Relaxed structures: Fm-3m Pt(100) on Pc Ag2ZnSiO4(010)

10 cells of Pt(100) on 2 of Ag2ZnSiO4(010), with [011] along [100]; the film is strained by +0.1% and −2.9% in the plane and +2.2% along its normal. The learned potential PET-MAD placed the film on the substrate, for up to three pairs of terminations. DFT then relaxed up to 6 Å on each side of the interface, with the rest of the substrate held and the rest of the film rigid, and the same atoms of each slab alone.

The interface (Ag40O80Pt60Si20Zn20), relaxed in r2SCAN+rVV10:
220
Lattice="5.4185 0 0 -0.2337 13.8935 0 0 0 51.2" pbc="T T F"
O 2.254 6.5 6.786
O 2.137 13.447 6.786
O 1.981 3.814 7.138
O 1.865 10.761 7.138
Ag 0.22 0.048 7.249
Ag 0.103 6.994 7.249
Ag 2.627 1.662 7.285
Ag 2.51 8.609 7.285
Zn 0.157 3.638 7.513
O 4.333 5.029 7.518
Zn 0.04 10.585 7.513
O 4.216 11.976 7.518
Si 2.706 5.21 7.635
Si 2.589 12.157 7.635
O 4.94 2.003 8.24
O 4.824 8.95 8.24
O 2.274 5.394 9.228
O 2.158 12.341 9.228
Si -0.013 1.705 9.794
Si -0.13 8.652 9.794
O 1.584 1.45 9.902
O 1.467 8.396 9.902
Ag -0.053 5.235 9.955
Ag -0.17 12.182 9.955
O 4.604 0.392 10.332
Ag 2.695 3.416 10.326
O 4.487 7.338 10.332
Ag 2.578 10.363 10.326
Zn 2.59 6.918 10.381
Zn 2.474 13.865 10.381
O 5.011 3.042 10.658
O 4.894 9.989 10.658
O 2.245 6.499 12.27
O 2.128 13.446 12.27
Zn -0.03 3.457 12.519
Zn -0.147 10.403 12.519
O 1.874 3.853 12.592
Ag -0.05 6.924 12.565
O 1.758 10.8 12.592
Ag -0.167 13.871 12.565
O 4.268 4.944 13.047
O 4.151 11.891 13.047
Ag 2.66 1.725 13.064
Ag 2.543 8.672 13.064
Si 2.656 5.177 13.151
Si 2.539 12.124 13.151
O 4.977 1.953 13.675
O 4.86 8.9 13.675
O 2.209 5.426 14.705
O 2.092 12.373 14.705
Si 0.005 1.704 15.23
Si -0.112 8.651 15.23
O 1.617 1.471 15.333
Ag 5.311 5.198 15.316
O 1.5 8.418 15.333
Ag 5.194 12.145 15.316
O 4.642 0.38 15.788
Ag 2.718 3.451 15.816
O 4.525 7.327 15.788
Ag 2.601 10.398 15.816
Zn 2.621 6.93 15.862
Zn 2.504 13.877 15.862
O 5.013 3.026 16.11
O 4.896 9.972 16.11
O 2.245 6.499 17.729
O 2.128 13.446 17.729
Zn -0.03 3.457 17.978
Ag -0.05 6.924 18.024
Zn -0.147 10.403 17.978
Ag -0.167 13.871 18.024
O 1.874 3.853 18.051
O 1.758 10.8 18.051
Ag 2.66 1.725 18.523
O 4.268 4.944 18.506
Ag 2.543 8.672 18.523
O 4.151 11.891 18.506
Si 2.656 5.177 18.61
Si 2.539 12.124 18.61
O 4.977 1.953 19.134
O 4.86 8.9 19.134
O 2.209 5.426 20.164
O 2.092 12.373 20.164
Si 0.005 1.704 20.689
Si -0.112 8.651 20.689
O 1.617 1.471 20.792
Ag 5.311 5.198 20.775
O 1.5 8.418 20.792
Ag 5.194 12.145 20.775
O 4.642 0.38 21.247
O 4.525 7.327 21.247
Ag 2.718 3.451 21.275
Zn 2.621 6.93 21.321
Ag 2.601 10.398 21.275
Zn 2.504 13.877 21.321
O 5.013 3.026 21.569
O 4.896 9.972 21.569
O 2.245 6.499 23.188
O 2.128 13.446 23.188
Zn -0.03 3.457 23.437
Zn -0.147 10.403 23.437
O 1.874 3.853 23.511
Ag -0.05 6.924 23.483
O 1.758 10.8 23.511
Ag -0.167 13.871 23.483
Ag 2.66 1.725 23.982
O 4.268 4.944 23.966
Ag 2.543 8.672 23.982
O 4.151 11.891 23.966
Si 2.656 5.177 24.069
Si 2.539 12.124 24.069
O 4.977 1.953 24.594
O 4.86 8.9 24.594
O 2.209 5.426 25.623
O 2.092 12.373 25.623
Si 0.005 1.704 26.148
Si -0.112 8.651 26.148
Ag 5.311 5.198 26.234
Ag 5.194 12.145 26.234
O 1.617 1.471 26.251
O 1.5 8.418 26.251
O 4.642 0.38 26.706
Ag 2.718 3.451 26.734
O 4.525 7.327 26.706
Ag 2.601 10.398 26.734
Zn 2.621 6.93 26.78
Zn 2.504 13.877 26.78
O 5.013 3.026 27.028
O 4.896 9.972 27.028
O 2.038 13.402 28.616
O 2.36 6.465 28.659
Zn 0.045 3.542 28.865
O 1.974 3.834 28.945
Ag 0.02 6.84 28.881
Zn 5.117 10.322 28.94
Ag 5.15 13.69 28.92
O 1.59 10.768 29.009
Ag 2.751 1.659 29.397
Ag 2.298 8.657 29.352
O 4.006 11.788 29.386
Si 2.425 12.09 29.52
Si 2.714 5.147 29.569
O 4.335 4.927 29.676
O 5.075 1.969 29.889
O 4.579 8.744 29.995
O 2.093 5.372 31.06
O 2.002 12.375 31.076
Si 0 1.495 31.403
O 4.656 0.076 31.618
O 1.624 1.45 31.614
Si 4.958 8.614 31.571
O 1.134 8.282 31.655
Ag 5.226 5.002 32.004
Ag 2.208 10.265 31.953
Zn 2.568 13.872 32.237
O 4.085 7.402 32.271
O 4.518 10.031 32.286
O 4.721 2.617 32.399
Ag 2.449 3.555 32.431
Zn 2.159 6.756 32.388
Ag 0.089 12.168 32.438
Pt 4.218 2.187 34.341
Pt 4.034 10.471 34.305
Pt 1.349 5.087 34.428
Pt 4.081 7.681 34.387
Pt 4.054 4.975 34.534
Pt 1.333 10.562 34.539
Pt 4.079 13.324 34.526
Pt 1.394 13.369 34.51
Pt 1.496 2.2 34.586
Pt 1.36 7.812 34.569
Pt 2.767 11.887 36.431
Pt 0.224 0.83 36.496
Pt 2.968 0.839 36.454
Pt 0.104 3.613 36.463
Pt 2.816 3.606 36.477
Pt 0.038 6.375 36.487
Pt 2.746 6.392 36.507
Pt 0.001 9.146 36.484
Pt 2.761 9.153 36.455
Pt 0.03 11.92 36.469
Pt 4.155 4.978 38.449
Pt 4.071 13.31 38.436
Pt 1.536 2.206 38.454
Pt 4.241 2.202 38.487
Pt 1.443 4.988 38.489
Pt 1.41 7.777 38.473
Pt 4.12 7.767 38.482
Pt 4.093 10.537 38.471
Pt 1.39 10.55 38.451
Pt 1.372 13.316 38.461
Pt 0.192 0.815 40.467
Pt 2.901 0.815 40.467
Pt 0.145 3.593 40.467
Pt 2.854 3.593 40.467
Pt 0.098 6.372 40.467
Pt 2.807 6.372 40.467
Pt 0.051 9.151 40.467
Pt 2.761 9.151 40.467
Pt 0.005 11.929 40.467
Pt 2.714 11.929 40.467
Pt 1.523 2.204 42.469
Pt 4.232 2.204 42.469
Pt 1.476 4.983 42.469
Pt 4.185 4.983 42.469
Pt 1.429 7.762 42.469
Pt 4.138 7.762 42.469
Pt 1.383 10.54 42.469
Pt 4.092 10.54 42.469
Pt 1.336 13.319 42.469
Pt 4.045 13.319 42.469
Pt 0.192 0.818 44.422
Pt 2.901 0.818 44.422
Pt 0.145 3.596 44.422
Pt 2.855 3.596 44.422
Pt 0.099 6.375 44.422
Pt 2.808 6.375 44.422
Pt 0.052 9.154 44.422
Pt 2.761 9.154 44.422
Pt 0.005 11.932 44.422
Pt 2.715 11.932 44.422

The strained slab of Fm-3m Pt(100) alone (Pt60), relaxed in r2SCAN+rVV10:
60
Lattice="5.4185 0 0 -0.2337 13.8935 0 0 0 23.04" pbc="T T F"
Pt 1.475 2.217 6.574
Pt 4.184 2.216 6.574
Pt 1.427 4.995 6.574
Pt 4.137 4.995 6.574
Pt 1.381 7.774 6.575
Pt 4.09 7.774 6.574
Pt 1.335 10.553 6.575
Pt 4.044 10.553 6.575
Pt 1.288 13.332 6.575
Pt 3.997 13.331 6.575
Pt 0.146 0.825 8.525
Pt 2.855 0.826 8.525
Pt 0.098 3.604 8.525
Pt 2.808 3.604 8.525
Pt 0.051 6.383 8.524
Pt 2.761 6.383 8.525
Pt 0.005 9.162 8.524
Pt 2.714 9.161 8.525
Pt -0.041 11.94 8.525
Pt 2.668 11.94 8.525
Pt 1.48 2.211 10.513
Pt 4.189 2.211 10.513
Pt 1.433 4.99 10.513
Pt 4.142 4.99 10.513
Pt 1.386 7.768 10.513
Pt 4.095 7.768 10.513
Pt 1.34 10.547 10.513
Pt 4.049 10.547 10.513
Pt 1.293 13.326 10.513
Pt 4.002 13.326 10.513
Pt 0.151 0.817 12.518
Pt 2.86 0.817 12.518
Pt 0.104 3.596 12.518
Pt 2.814 3.596 12.518
Pt 0.058 6.375 12.518
Pt 2.767 6.375 12.518
Pt 0.011 9.153 12.518
Pt 2.72 9.153 12.518
Pt -0.036 11.932 12.518
Pt 2.674 11.932 12.518
Pt 1.482 2.207 14.52
Pt 4.192 2.207 14.52
Pt 1.436 4.986 14.52
Pt 4.145 4.986 14.52
Pt 1.389 7.764 14.52
Pt 4.098 7.764 14.52
Pt 1.342 10.543 14.52
Pt 4.051 10.543 14.52
Pt 1.295 13.322 14.52
Pt 4.005 13.322 14.52
Pt 0.152 0.82 16.474
Pt 2.861 0.82 16.474
Pt 0.105 3.599 16.474
Pt 2.814 3.599 16.474
Pt 0.058 6.378 16.474
Pt 2.768 6.378 16.474
Pt 0.012 9.156 16.474
Pt 2.721 9.156 16.474
Pt -0.035 11.935 16.474
Pt 2.674 11.935 16.474
